Relaxed structures from a DFT study of these cases:
- H2 adsorbed on amorphous TiO2 with 4.1 OH per nm², carrying the product of Ru(dmbd)(CO)3 → Ru(dmbd)(CO)2* + CO
- the reaction Ru(dmbd)(CO)2* + H2 → Ru(dmbd)(CO)2(H2) (which leaves the surface) on amorphous TiO2 with 4.1 OH per nm², carrying the product of Ru(dmbd)(CO)3 → Ru(dmbd)(CO)2* + CO
- the reaction Ru(dmbd)(CO)2* + H2 → RuH(CO)2(dmbd·H)* (and then RuC8H12O2 leaves to the gas) on amorphous TiO2 with 4.1 OH per nm², carrying the product of Ru(dmbd)(CO)3 → Ru(dmbd)(CO)2* + CO
- the reaction Ru(dmbd)(CO)2* + H2 → Ru(dmbd)(CO)(H2)* + CO on amorphous TiO2 with 4.1 OH per nm², carrying the product of Ru(dmbd)(CO)3 → Ru(dmbd)(CO)2* + CO

They can include metastable forms and reference structures, such as a clean host or a free molecule. Learned potentials proposed many of the starting structures, and made any amorphous part.

A slab (C8H18O77RuTi36), relaxed in r2SCAN+rVV10 with the first 47 atoms held:
140
Lattice="13 0 0 -6.5 11.2583 0 0 0 30" pbc="T T F"
O 7.145 3.862 6
O -3.152 5.491 6.403
O 4.19 3.112 6.476
O 3.922 0.177 6.751
Ti 8.773 4.061 6.781
O -2.293 8.465 6.923
O 9.6 2.466 7.042
Ti 5.65 3.967 7.07
Ti -2.344 6.75 7.475
Ti 3.905 1.723 7.724
O 5.365 5.664 7.66
Ti -2.189 10.043 7.885
O -0.652 6.258 7.987
Ti 9.406 1.253 8.396
O 8.118 4.448 8.43
O 4.618 8.38 8.356
O 4.009 11.092 8.418
O 5.609 2.754 8.466
O 7.615 0.843 8.588
O 2.293 1.978 8.579
O -0.467 9.516 8.633
O -3.709 9.711 8.83
Ti 5.281 6.845 9.042
O 4.681 0.531 9.054
O -3.212 6.684 9.059
O 7.301 7.459 9.077
O 1.489 4.777 9.332
O 6.505 10.214 9.357
Ti 4.756 9.804 9.48
Ti 6.247 1.338 9.596
Ti 8.244 5.801 9.605
Ti 0.101 5.889 9.558
Ti -5.105 9.102 9.731
O 9.809 2.031 9.945
O 3.756 6.204 9.909
Ti 1.299 1.832 10.098
Ti 0.307 9.35 10.187
O 2.165 9.78 10.227
O -0.526 1.768 10.281
O 6.402 5.481 10.282
O 0.693 7.411 10.531
Ti 2.87 4.807 10.566
O -1.097 5.112 10.661
O 4.293 3.589 10.766
O 5.373 8.192 10.752
O -0.17 11.157 10.923
O 1.778 0.325 10.963
O 6.776 2.566 11.071
Ti 10.99 1.431 11.202
O 8.901 5.046 11.157
O 1.808 3.082 11.339
O -1.382 8.982 11.27
O 4.395 10.721 11.292
Ti 5.809 4.257 11.446
O -4.377 8.745 11.418
Ti -2.455 4.954 11.839
Ti 2.657 10.139 11.955
O 8.758 0.726 12.149
O 10.686 3.065 12.147
O 1.959 5.517 12.1
Ti 1.513 7.295 12.29
Ti -2.834 8.573 12.33
O 4.689 5.571 12.381
Ti 5.072 7.487 12.358
O 3.118 8.125 12.351
O 0.929 9.354 12.431
O -2.439 6.764 12.539
Ti -0.754 10.419 12.618
Ti 2.137 0.073 12.727
Ti 7.443 1.847 12.687
O -2.7 10.605 12.736
O 6.807 6.982 12.959
O 11.899 1.207 13.07
Ti 1.859 3.385 13.212
O 6.353 3.867 13.314
O 6.261 0.731 13.476
O 5.405 8.917 13.518
O -5.664 10.314 13.498
O 2.107 1.631 13.58
O -2.227 4.754 13.796
Ti -1.461 3.004 13.882
O 0.251 3.694 13.947
O 0.5 6.883 13.862
O -1.172 9.122 13.948
Ti 5.399 10.79 13.859
H 0.269 5.945 13.973
Ti 7.299 8.346 14.003
O 3.469 10.503 14.003
O -3.791 8.18 14.051
O 8.38 2.565 14.15
O 3.249 3.996 14.215
Ti 4.777 4.923 14.21
Ti -2.956 6.436 14.432
O 4.371 6.639 14.702
H 7.094 0.354 15.029
O 8.502 5.597 14.981
Ti 7.493 4.126 15.066
Ti -0.381 8.221 15.27
O 10.785 2.427 15.39
O 1.374 8.886 15.371
O -1.661 6.87 15.561
Ti 2.711 10.034 15.62
O 5.803 11.124 15.578
O 7.837 0.323 15.66
O 5.873 4.595 15.692
O 6.759 8.032 15.682
Ti 9.076 1.857 15.814
H -6.272 11.048 15.878
O -4.435 10.933 15.978
Ti 5.039 7.565 16.146
O 3.951 8.971 16.424
O 8.189 3.185 16.556
C -3.693 10.379 16.691
O 9.854 0.32 16.81
H 1.175 6.695 16.756
O -0.817 9.202 16.816
H 10.825 0.284 16.851
H 0.517 6.399 16.954
H -0.159 9.858 17.072
H 5.453 5.696 17.591
O 5 6.55 17.626
O 8.909 6.933 18.005
C -3.493 7.916 17.952
Ru -2.653 9.609 18.004
H 6.506 0.586 18.233
H 4.803 1.852 18.229
H 3.039 1.801 18.304
C 3.954 1.576 18.854
H 0.747 10.416 18.995
C 0.013 11.215 19.126
H -4.672 11.157 19.206
C 3.972 0.137 19.275
C -3.756 10.645 19.488
C -1.337 10.649 19.467
H 3.969 2.225 19.736
H -0.572 8.668 19.815
H 6.878 0.578 19.949
C -1.471 9.274 19.852
H -3.87 10.057 20.393
H -2.171 8.989 20.627

A slab (C8H16O77RuTi36), relaxed in r2SCAN+rVV10 with the first 47 atoms held:
138
Lattice="13 0 0 -6.5 11.2583 0 0 0 30" pbc="T T F"
O 7.145 3.862 6
O -3.152 5.491 6.403
O 4.19 3.112 6.476
O 3.922 0.177 6.751
Ti 8.773 4.061 6.781
O -2.293 8.465 6.923
O 9.6 2.466 7.042
Ti 5.65 3.967 7.07
Ti -2.344 6.75 7.476
Ti 3.905 1.723 7.724
O 5.365 5.664 7.66
Ti -2.189 10.043 7.885
O -0.652 6.258 7.987
Ti 9.406 1.253 8.396
O 8.118 4.448 8.43
O 4.618 8.38 8.356
O 4.009 11.092 8.418
O 5.609 2.754 8.466
O 7.615 0.843 8.588
O 2.293 1.978 8.579
O -0.467 9.516 8.633
O -3.709 9.711 8.83
Ti 5.281 6.845 9.042
O 4.681 0.531 9.054
O -3.212 6.684 9.059
O 7.301 7.459 9.077
O 1.489 4.777 9.332
O 6.505 10.214 9.358
Ti 4.756 9.804 9.48
Ti 6.247 1.338 9.596
Ti 8.244 5.801 9.605
Ti 0.102 5.889 9.558
Ti -5.104 9.102 9.731
O 9.808 2.031 9.946
O 3.756 6.204 9.909
Ti 1.299 1.832 10.098
Ti 0.307 9.35 10.187
O 2.165 9.78 10.227
O -0.526 1.768 10.281
O 6.402 5.481 10.282
O 0.693 7.411 10.531
Ti 2.87 4.807 10.566
O -1.097 5.112 10.661
O 4.293 3.589 10.766
O 5.373 8.192 10.752
O -0.17 11.157 10.923
O 1.778 0.325 10.963
O 6.777 2.565 11.07
Ti 10.99 1.43 11.202
O 8.903 5.046 11.156
O 1.808 3.081 11.34
O -1.384 8.982 11.264
O 4.394 10.721 11.291
Ti 5.809 4.257 11.446
O -4.376 8.748 11.42
Ti -2.453 4.953 11.84
Ti 2.656 10.137 11.957
O 10.687 3.064 12.149
O 1.959 5.518 12.1
O 8.757 0.724 12.151
Ti 1.513 7.294 12.29
Ti -2.829 8.572 12.33
O 4.69 5.57 12.381
Ti 5.075 7.486 12.358
O 3.118 8.125 12.351
O 0.928 9.357 12.434
O -2.438 6.762 12.541
Ti -0.758 10.43 12.609
Ti 2.135 0.073 12.727
Ti 7.444 1.849 12.687
O -2.7 10.612 12.728
O 6.809 6.982 12.957
O 11.896 1.201 13.072
Ti 1.862 3.384 13.213
O 6.356 3.868 13.313
O 6.259 0.734 13.475
O 5.409 8.919 13.515
O -5.659 10.316 13.514
O 2.112 1.631 13.581
O -2.22 4.753 13.797
Ti -1.46 2.999 13.884
O 0.252 3.685 13.948
O 0.502 6.89 13.863
O -1.188 9.124 13.929
Ti 5.395 10.786 13.867
H 0.262 5.955 13.975
Ti 7.305 8.346 14.002
O 3.462 10.492 14.009
O -3.786 8.175 14.056
O 8.38 2.562 14.15
O 3.253 3.997 14.214
Ti 4.781 4.923 14.21
Ti -2.945 6.435 14.437
O 4.379 6.64 14.701
H 7.09 0.352 15.022
O 8.515 5.593 14.98
Ti 7.498 4.125 15.067
Ti -0.396 8.24 15.257
O 10.781 2.42 15.389
O 1.369 8.856 15.411
O -1.633 6.864 15.56
Ti 2.705 10.02 15.628
O 5.795 11.125 15.583
O 7.832 0.314 15.655
O 5.879 4.598 15.691
O 6.764 8.032 15.68
Ti 9.073 1.848 15.814
H -6.28 11.056 15.89
O -4.466 10.964 16.036
Ti 5.045 7.563 16.148
O 3.962 8.975 16.422
O 8.188 3.178 16.555
C -3.723 10.393 16.735
O 9.845 0.309 16.812
O -0.848 9.223 16.797
H 10.816 0.271 16.854
H -0.196 9.884 17.056
H 5.471 5.701 17.598
O 5.017 6.554 17.631
O 8.902 6.897 17.944
C -3.508 7.886 17.915
Ru -2.676 9.579 18.016
H 6.483 0.552 18.311
H 4.782 1.816 18.378
H 3.019 1.76 18.467
C 3.939 1.512 18.998
H 0.73 10.346 18.997
C 0.001 11.14 19.174
H -4.683 11.078 19.294
C 3.961 0.056 19.356
C -3.766 10.556 19.549
C -1.346 10.561 19.507
H -0.579 8.569 19.769
C -1.477 9.173 19.839
H 3.962 2.121 19.908
H 6.878 0.464 20.02
H -3.872 9.933 20.432
H -2.169 8.858 20.609

A slab (C7H18O76RuTi36), relaxed in r2SCAN+rVV10 with the first 47 atoms held:
138
Lattice="13 0 0 -6.5 11.2583 0 0 0 30" pbc="T T F"
O 7.145 3.862 6
O -3.152 5.491 6.403
O 4.19 3.112 6.476
O 3.922 0.177 6.751
Ti 8.773 4.061 6.781
O -2.293 8.465 6.923
O 9.6 2.466 7.042
Ti 5.65 3.967 7.07
Ti -2.344 6.75 7.476
Ti 3.905 1.723 7.724
O 5.365 5.664 7.66
Ti -2.189 10.043 7.885
O -0.652 6.258 7.987
Ti 9.406 1.253 8.396
O 8.118 4.448 8.43
O 4.618 8.38 8.356
O 4.009 11.092 8.418
O 5.609 2.754 8.466
O 7.615 0.843 8.588
O 2.293 1.978 8.579
O -0.467 9.516 8.633
O -3.709 9.711 8.83
Ti 5.281 6.845 9.042
O 4.681 0.531 9.054
O -3.212 6.684 9.059
O 7.301 7.459 9.077
O 1.489 4.777 9.332
O 6.505 10.214 9.358
Ti 4.756 9.804 9.48
Ti 6.247 1.338 9.596
Ti 8.244 5.801 9.605
Ti 0.102 5.889 9.558
Ti -5.104 9.102 9.731
O 9.808 2.031 9.946
O 3.756 6.204 9.909
Ti 1.299 1.832 10.098
Ti 0.307 9.35 10.187
O 2.165 9.78 10.227
O -0.526 1.768 10.281
O 6.402 5.481 10.282
O 0.693 7.411 10.531
Ti 2.87 4.807 10.566
O -1.097 5.112 10.661
O 4.293 3.589 10.766
O 5.373 8.192 10.752
O -0.17 11.157 10.923
O 1.778 0.325 10.963
O 6.78 2.568 11.065
Ti 10.989 1.43 11.203
O 8.904 5.059 11.162
O 1.811 3.08 11.34
O -1.369 8.979 11.285
O 4.401 10.715 11.304
Ti 5.811 4.254 11.443
O -4.364 8.709 11.4
Ti -2.452 4.958 11.843
Ti 2.646 10.141 11.961
O 8.757 0.728 12.147
O 10.688 3.071 12.141
O 1.952 5.515 12.102
Ti 1.504 7.291 12.294
Ti 5.06 7.471 12.35
O 3.111 8.111 12.342
Ti -2.836 8.564 12.325
O 4.685 5.557 12.387
O 0.929 9.36 12.445
O -2.407 6.763 12.552
Ti -0.763 10.431 12.618
Ti 2.121 0.059 12.727
Ti 7.444 1.856 12.685
O -2.712 10.594 12.721
O 6.807 6.967 12.945
O 11.877 1.206 13.066
Ti 1.851 3.375 13.212
O 6.368 3.863 13.308
O -5.725 10.271 13.373
O 6.248 0.752 13.465
O 2.062 1.618 13.581
O 5.374 8.865 13.552
O -2.238 4.748 13.806
Ti 5.381 10.762 13.811
Ti -1.464 2.997 13.88
O 0.243 3.695 13.944
O 0.49 6.908 13.877
H 0.247 5.974 13.99
O -3.793 8.168 14.035
Ti 7.291 8.328 13.987
O -1.165 9.18 13.993
O 3.454 10.466 13.983
O 8.398 2.572 14.142
O 3.258 3.957 14.21
Ti 4.78 4.894 14.213
Ti -2.945 6.436 14.439
O 4.36 6.596 14.723
H 7.097 0.334 15.018
O 8.514 5.601 15.014
Ti 7.511 4.12 15.065
Ti -0.384 8.257 15.294
O 10.798 2.413 15.395
O 1.397 8.824 15.46
O 5.828 11.093 15.519
O 7.872 0.303 15.607
O -1.659 6.89 15.573
Ti 2.723 10.005 15.62
O 5.879 4.552 15.694
O 6.775 7.994 15.672
O -4.4 10.733 15.668
Ti 9.088 1.841 15.801
H -6.238 10.99 15.788
Ti 5.049 7.549 16.136
O 3.992 8.978 16.42
O 8.207 3.173 16.549
C -3.643 10.346 16.48
O 9.86 0.299 16.801
H 10.828 0.26 16.861
O -0.789 9.206 16.875
H 3.833 2.138 17.016
H 5.853 1.601 17.304
H -0.033 9.591 17.328
H 2.161 1.796 17.465
H 5.405 5.64 17.519
O 5.032 6.528 17.615
H -3.175 8.313 17.836
C 3.17 1.932 17.856
Ru -2.558 10.018 17.92
H 6.998 0.631 18.239
C 6.08 1.219 18.299
H 3.156 2.82 18.496
H -2.794 8.35 18.577
C 3.589 0.737 18.663
C 4.964 0.408 18.885
H 6.297 2.081 18.939
H -4.909 11.237 18.918
C -3.877 11.075 19.214
H -0.251 10.146 19.696
C -1.285 10.483 19.655
H -3.778 10.726 20.237
H -1.839 10.289 20.566

A slab (C7H18O76RuTi36), relaxed in r2SCAN+rVV10 with the first 47 atoms held:
138
Lattice="13 0 0 -6.5 11.2583 0 0 0 30" pbc="T T F"
O 7.145 3.862 6
O -3.152 5.491 6.403
O 4.19 3.112 6.476
O 3.922 0.177 6.751
Ti 8.773 4.061 6.781
O -2.293 8.465 6.923
O 9.6 2.466 7.042
Ti 5.65 3.967 7.07
Ti -2.344 6.75 7.476
Ti 3.905 1.723 7.724
O 5.365 5.664 7.66
Ti -2.189 10.043 7.885
O -0.652 6.258 7.987
Ti 9.406 1.253 8.396
O 8.118 4.448 8.43
O 4.618 8.38 8.356
O 4.009 11.092 8.418
O 5.609 2.754 8.466
O 7.615 0.843 8.588
O 2.293 1.978 8.579
O -0.467 9.516 8.633
O -3.709 9.711 8.83
Ti 5.281 6.845 9.042
O 4.681 0.531 9.054
O -3.212 6.684 9.059
O 7.301 7.459 9.077
O 1.489 4.777 9.332
O 6.505 10.214 9.358
Ti 4.756 9.804 9.48
Ti 6.247 1.338 9.596
Ti 8.244 5.801 9.605
Ti 0.102 5.889 9.558
Ti -5.104 9.102 9.731
O 9.808 2.031 9.946
O 3.756 6.204 9.909
Ti 1.299 1.832 10.098
Ti 0.307 9.35 10.187
O 2.165 9.78 10.227
O -0.526 1.768 10.281
O 6.402 5.481 10.282
O 0.693 7.411 10.531
Ti 2.87 4.807 10.566
O -1.097 5.112 10.661
O 4.293 3.589 10.766
O 5.373 8.192 10.752
O -0.17 11.157 10.923
O 1.778 0.325 10.963
O 6.779 2.568 11.067
Ti 10.99 1.43 11.202
O 8.901 5.053 11.16
O 1.809 3.083 11.336
O -1.376 8.98 11.277
O 4.398 10.717 11.298
Ti 5.81 4.256 11.444
O -4.367 8.724 11.407
Ti -2.454 4.957 11.841
Ti 2.651 10.139 11.959
O 8.758 0.727 12.148
O 10.689 3.068 12.142
O 1.955 5.515 12.101
Ti 1.508 7.293 12.292
O 3.114 8.117 12.345
Ti -2.834 8.568 12.33
O 4.687 5.564 12.384
Ti 5.067 7.479 12.354
O 0.929 9.358 12.44
O -2.421 6.763 12.549
Ti -0.762 10.428 12.615
Ti 2.127 0.068 12.728
Ti 7.445 1.852 12.684
O -2.707 10.603 12.724
O 6.807 6.975 12.953
O 11.882 1.205 13.071
Ti 1.849 3.387 13.208
O 6.361 3.866 13.311
O -5.7 10.289 13.427
O 6.256 0.743 13.469
O 5.385 8.887 13.542
O 2.072 1.63 13.573
O -2.245 4.747 13.801
Ti 5.388 10.773 13.839
Ti -1.467 3 13.881
O 0.239 3.7 13.941
O 0.496 6.894 13.869
H 0.255 5.959 13.979
O -3.793 8.171 14.045
Ti 7.294 8.337 13.998
O -1.177 9.152 13.965
O 3.457 10.479 13.995
O 8.391 2.57 14.144
O 3.251 3.976 14.209
Ti 4.776 4.906 14.21
Ti -2.951 6.434 14.439
O 4.362 6.615 14.712
H 7.097 0.346 15.005
O 8.511 5.596 15.016
Ti 7.499 4.122 15.066
Ti -0.391 8.239 15.275
O 10.788 2.42 15.396
O 1.378 8.844 15.431
O 5.827 11.106 15.547
O 7.85 0.311 15.625
O -1.648 6.867 15.564
Ti 2.711 10.014 15.621
O 5.874 4.574 15.693
O 6.766 8.005 15.678
Ti 9.08 1.846 15.805
O -4.389 10.862 15.778
H -6.236 11.037 15.819
Ti 5.04 7.555 16.137
O 3.974 8.978 16.42
O 8.186 3.168 16.554
C -3.661 10.369 16.56
O 9.851 0.305 16.803
H 10.821 0.266 16.86
O -0.814 9.172 16.853
H -0.105 9.74 17.175
H 5.392 5.646 17.524
H 5.011 1.931 17.633
O 5.016 6.533 17.615
H 3.248 2.013 17.684
H 6.629 0.602 17.922
H -3.082 8.112 17.858
Ru -2.642 9.799 17.957
C 4.14 1.821 18.281
H -3.692 8.545 18.373
C 6.581 0.137 18.908
H 1.901 0.361 18.863
C 4.053 0.472 18.931
H 0.782 10.558 18.947
H 4.197 2.604 19.044
C -3.718 11.109 19.242
C -1.304 10.956 19.293
H 6.947 0.877 19.626
C -1.511 9.682 19.89
H -0.643 9.04 19.994
H -3.876 10.677 20.225
H -2.276 9.536 20.642

A slab (C8H16O77RuTi36), relaxed in r2SCAN+rVV10 with the first 47 atoms held:
138
Lattice="13 0 0 -6.5 11.2583 0 0 0 30" pbc="T T F"
O 7.145 3.862 6
O -3.152 5.491 6.403
O 4.19 3.112 6.476
O 3.922 0.177 6.751
Ti 8.773 4.061 6.781
O -2.293 8.465 6.923
O 9.6 2.466 7.042
Ti 5.65 3.967 7.07
Ti -2.344 6.75 7.475
Ti 3.905 1.723 7.724
O 5.365 5.664 7.66
Ti -2.189 10.043 7.885
O -0.652 6.258 7.987
Ti 9.406 1.253 8.396
O 8.118 4.448 8.43
O 4.618 8.38 8.356
O 4.009 11.092 8.418
O 5.609 2.754 8.466
O 7.615 0.843 8.588
O 2.293 1.978 8.579
O -0.467 9.516 8.633
O -3.709 9.711 8.83
Ti 5.281 6.845 9.042
O 4.681 0.531 9.054
O -3.212 6.684 9.059
O 7.301 7.459 9.077
O 1.489 4.777 9.332
O 6.505 10.214 9.357
Ti 4.756 9.804 9.48
Ti 6.247 1.338 9.596
Ti 8.244 5.801 9.605
Ti 0.101 5.889 9.558
Ti -5.105 9.102 9.731
O 9.809 2.031 9.945
O 3.756 6.204 9.909
Ti 1.299 1.832 10.098
Ti 0.307 9.35 10.187
O 2.165 9.78 10.227
O -0.526 1.768 10.281
O 6.402 5.481 10.282
O 0.693 7.411 10.531
Ti 2.87 4.807 10.566
O -1.097 5.112 10.661
O 4.293 3.589 10.766
O 5.373 8.192 10.752
O -0.17 11.157 10.923
O 1.778 0.325 10.963
O 6.778 2.569 11.068
Ti 10.989 1.433 11.2
O 8.91 5.049 11.157
O 1.808 3.077 11.347
O -1.391 8.981 11.262
O 4.39 10.731 11.278
Ti 5.807 4.257 11.445
O -4.389 8.759 11.436
Ti -2.448 4.957 11.847
Ti 2.662 10.138 11.958
O 1.962 5.517 12.099
O 8.76 0.726 12.15
O 10.691 3.064 12.16
Ti 1.52 7.297 12.289
Ti -2.83 8.577 12.332
O 4.688 5.58 12.369
Ti 5.078 7.495 12.359
O 3.127 8.13 12.353
O 0.931 9.356 12.427
O -2.442 6.765 12.55
Ti -0.751 10.423 12.613
Ti 2.147 0.083 12.73
Ti 7.444 1.846 12.682
O -2.698 10.612 12.732
O 6.802 6.984 12.985
O 11.914 1.197 13.076
Ti 1.875 3.383 13.221
O 6.34 3.875 13.314
O 5.458 8.979 13.444
O 6.256 0.734 13.472
O 2.167 1.636 13.6
O -5.589 10.346 13.626
O -2.189 4.763 13.807
Ti -1.458 3.004 13.892
O 0.508 6.894 13.856
O -1.177 9.128 13.927
Ti 5.402 10.801 13.88
O 0.266 3.661 13.96
H 0.26 5.962 13.972
Ti 7.323 8.362 14.004
O 3.467 10.488 13.992
O 8.368 2.571 14.142
O -3.775 8.179 14.071
O 3.251 4.024 14.228
Ti 4.781 4.95 14.2
Ti -2.928 6.444 14.453
O 4.387 6.685 14.666
H 7.097 0.342 14.98
O 8.527 5.589 14.96
Ti 7.49 4.14 15.057
Ti -0.372 8.258 15.266
O 10.766 2.403 15.38
O 1.416 8.848 15.373
O 7.833 0.305 15.621
O -1.608 6.886 15.567
Ti 2.724 10.024 15.62
O 5.724 11.13 15.619
O 5.881 4.657 15.68
O 6.731 8.122 15.682
H 3.952 0.265 15.76
Ti 9.05 1.85 15.813
H 6.298 10.525 16.114
Ti 5.037 7.55 16.156
H 5.338 1.168 16.39
H 3.728 1.881 16.426
O 3.991 8.982 16.426
H -4.643 11.153 16.379
C 4.282 0.946 16.549
O 8.164 3.186 16.543
O 9.799 0.323 16.836
O -0.776 9.302 16.761
H 10.767 0.315 16.91
H -0.123 9.972 16.999
C -4.892 11.154 17.442
H 1.028 0.803 17.643
O 5.01 6.562 17.65
O -3.994 7.178 17.602
H 5.439 5.698 17.674
H -5.531 10.293 17.664
C 4.07 0.382 17.93
C -3.311 8.054 17.924
C -3.679 11.094 18.317
Ru -2.218 9.48 18.443
H 6.148 0.516 18.46
C 5.17 0.223 18.835
C -3.705 10.426 19.607
C -1.3 8.52 19.782
H -4.614 9.882 19.841
H 5.041 0.409 19.894
H -3.284 10.929 20.473
O -0.851 8.005 20.708

A slab (C8H18O77RuTi36), relaxed in r2SCAN+rVV10 with the first 47 atoms held:
140
Lattice="13 0 0 -6.5 11.2583 0 0 0 30" pbc="T T F"
O 7.145 3.862 6
O -3.152 5.491 6.403
O 4.19 3.112 6.476
O 3.922 0.177 6.751
Ti 8.773 4.061 6.781
O -2.293 8.465 6.923
O 9.6 2.466 7.042
Ti 5.65 3.967 7.07
Ti -2.344 6.75 7.475
Ti 3.905 1.723 7.724
O 5.365 5.664 7.66
Ti -2.189 10.043 7.885
O -0.652 6.258 7.987
Ti 9.406 1.253 8.396
O 8.118 4.448 8.43
O 4.618 8.38 8.356
O 4.009 11.092 8.418
O 5.609 2.754 8.466
O 7.615 0.843 8.588
O 2.293 1.978 8.579
O -0.467 9.516 8.633
O -3.709 9.711 8.83
Ti 5.281 6.845 9.042
O 4.681 0.531 9.054
O -3.212 6.684 9.059
O 7.301 7.459 9.077
O 1.489 4.777 9.332
O 6.505 10.214 9.357
Ti 4.756 9.804 9.48
Ti 6.247 1.338 9.596
Ti 8.244 5.801 9.605
Ti 0.101 5.889 9.558
Ti -5.105 9.102 9.731
O 9.809 2.031 9.945
O 3.756 6.204 9.909
Ti 1.299 1.832 10.098
Ti 0.307 9.35 10.187
O 2.165 9.78 10.227
O -0.526 1.768 10.281
O 6.402 5.481 10.282
O 0.693 7.411 10.531
Ti 2.87 4.807 10.566
O -1.097 5.112 10.661
O 4.293 3.589 10.766
O 5.373 8.192 10.752
O -0.17 11.157 10.923
O 1.778 0.325 10.963
O 6.778 2.568 11.069
Ti 10.989 1.432 11.2
O 8.908 5.047 11.157
O 1.808 3.077 11.347
O -1.39 8.982 11.262
O 4.389 10.729 11.28
Ti 5.808 4.257 11.445
O -4.391 8.76 11.436
Ti -2.449 4.957 11.844
Ti 2.661 10.137 11.959
O 1.964 5.517 12.1
O 8.76 0.725 12.152
O 10.692 3.064 12.157
Ti 1.52 7.297 12.289
Ti -2.831 8.578 12.33
O 4.69 5.58 12.369
Ti 5.079 7.495 12.36
O 3.128 8.131 12.354
O 0.93 9.354 12.426
O -2.444 6.767 12.545
Ti -0.751 10.425 12.613
Ti 2.147 0.085 12.731
Ti 7.444 1.845 12.683
O -2.698 10.613 12.73
O 6.804 6.987 12.982
O 11.913 1.196 13.075
Ti 1.879 3.385 13.221
O 6.34 3.873 13.314
O 5.457 8.98 13.446
O 6.258 0.733 13.476
O 2.168 1.637 13.6
O -5.588 10.347 13.626
O -2.185 4.766 13.802
Ti -1.453 3.006 13.888
O 0.506 6.89 13.853
O -1.178 9.131 13.929
Ti 5.397 10.801 13.883
O 0.271 3.664 13.961
H 0.256 5.958 13.966
Ti 7.326 8.365 14.001
O 3.465 10.491 14.006
O 8.371 2.573 14.14
O -3.773 8.181 14.069
O 3.254 4.024 14.229
Ti 4.783 4.949 14.199
Ti -2.926 6.444 14.448
O 4.39 6.686 14.662
H 7.096 0.339 15.003
O 8.529 5.589 14.958
Ti 7.492 4.14 15.057
Ti -0.368 8.253 15.26
O 10.772 2.414 15.378
O 1.419 8.844 15.362
O 7.837 0.308 15.637
O -1.608 6.884 15.562
Ti 2.721 10.023 15.637
O 5.733 11.138 15.62
O 5.884 4.661 15.68
O 6.74 8.119 15.68
H 3.949 0.229 15.752
Ti 9.057 1.855 15.809
H 6.308 10.535 16.113
Ti 5.045 7.548 16.152
H 5.323 1.152 16.38
H 3.704 1.848 16.406
O 4.005 8.982 16.419
H -4.645 11.115 16.373
C 4.269 0.919 16.538
O 8.169 3.188 16.542
O 9.83 0.342 16.824
O -0.769 9.277 16.77
H 10.801 0.337 16.856
H -0.095 9.913 17.04
C -4.898 11.12 17.436
H 1.019 0.769 17.631
O 5.011 6.565 17.649
O -3.997 7.155 17.622
H 5.436 5.698 17.672
H -5.533 10.257 17.659
C 4.06 0.362 17.921
C -3.31 8.03 17.937
H 1.649 9.316 18.243
H 1.864 10.025 18.334
C -3.686 11.071 18.312
H 6.137 0.504 18.449
Ru -2.218 9.463 18.446
C 5.161 0.21 18.827
C -3.709 10.408 19.605
C -1.295 8.517 19.789
H -4.617 9.861 19.841
H 5.031 0.403 19.885
H -3.29 10.917 20.468
O -0.836 8.01 20.715
